Relaxed crystal structures

Pb2Ti3O8 (C2/m), relaxed in r2SCAN+rVV10:
{"group": "C2/m", "cell": {"a": 12.214, "b": 5.999, "c": 5.133, "beta": 109.71}, "sites": [["Pb", "4i", 0.2933, 0, 0.8368], ["Ti", "2a", 0, 0, 0], ["Ti", "4h", 0, 0.2591, 0.5], ["O", "4i", 0.0874, 0, 0.3974], ["O", "4i", 0.4022, 0, 0.5365], ["O", "8j", 0.0905, 0.2273, 0.8908]]}

PbZnB2O5 (C2), relaxed in r2SCAN+rVV10:
{"group": "C2", "cell": {"a": 6.217, "b": 9.113, "c": 3.858, "beta": 99.75}, "sites": [["Pb", "2a", 0, 0, 0], ["Zn", "2b", 0, 0.4184, 0.5], ["B", "4c", 0.1732, 0.7064, 0.3616], ["O", "2b", 0, 0.7714, 0.5], ["O", "4c", 0.2075, 0.2981, 0.8097], ["O", "4c", 0.2157, 0.5605, 0.3938]]}

BaPb3O4 (P-62c), relaxed in r2SCAN+rVV10:
{"group": "P-62c", "cell": {"a": 7.779, "c": 6.192}, "sites": [["Ba", "2c", "1/3", "2/3", 0.25], ["Pb", "6h", 0.3421, 0.1682, 0.25], ["O", "2d", "2/3", "1/3", 0.25], ["O", "6g", 0.3934, 0, 0]]}

BaPb3O4 (P-3m1), relaxed in r2SCAN+rVV10:
{"group": "P-3m1", "cell": {"a": 6.939, "c": 9.227}, "sites": [["Ba", "2d", "1/3", "2/3", 0.0419], ["Pb", "6i", 0.1687, 0.8313, 0.6859], ["O", "2c", 0, 0, 0.2021], ["O", "6i", 0.4822, 0.5178, 0.8117]]}

PbTeO3 (P21/m), relaxed in r2SCAN+rVV10:
{"group": "P2_1/m", "cell": {"a": 4.397, "b": 5.707, "c": 7.315, "beta": 113.58}, "sites": [["Pb", "2e", 0.3269, 0.25, 0.6647], ["Te", "2e", 0.0437, 0.25, 0.1554], ["O", "2e", 0.4598, 0.25, 0.141], ["O", "4f", 0.1322, 0.0109, 0.3471]]}

Pb2WO5 (C2/m), relaxed in r2SCAN+rVV10:
{"group": "C2/m", "cell": {"a": 14.164, "b": 5.789, "c": 7.287, "beta": 114.47}, "sites": [["Pb", "4i", 0.1373, 0, 0.1215], ["Pb", "4i", 0.5116, 0, 0.2567], ["W", "4i", 0.166, 0, 0.6639], ["O", "4i", 0.0803, 0, 0.4003], ["O", "4i", 0.2964, 0, 0.6892], ["O", "8j", 0.1466, 0.2455, 0.79], ["O", "4g", 0, 0.2535, 0]]}
